Relaxed crystal structures

Sc3GaN2 (P63/mmc), relaxed in r2SCAN:
{"group": "P6_3/mmc", "cell": {"a": 3.205, "c": 19.229}, "sites": [["Sc", "2a", 0, 0, 0], ["Sc", "4f", "1/3", "2/3", 0.1304], ["Ga", "2b", 0, 0, 0.25], ["N", "4f", "1/3", "2/3", 0.5694]]}

Y3GaN2 (P63/mmc), relaxed in r2SCAN:
{"group": "P6_3/mmc", "cell": {"a": 3.491, "c": 20.504}, "sites": [["Y", "2a", 0, 0, 0], ["Y", "4f", "1/3", "2/3", 0.1339], ["Ga", "2b", 0, 0, 0.25], ["N", "4f", "1/3", "2/3", 0.5705]]}

Sc3AlN2 (P63/mmc), relaxed in r2SCAN:
{"group": "P6_3/mmc", "cell": {"a": 3.196, "c": 19.712}, "sites": [["Sc", "2a", 0, 0, 0], ["Sc", "4f", "1/3", "2/3", 0.1271], ["Al", "2b", 0, 0, 0.25], ["N", "4f", "1/3", "2/3", 0.5678]]}
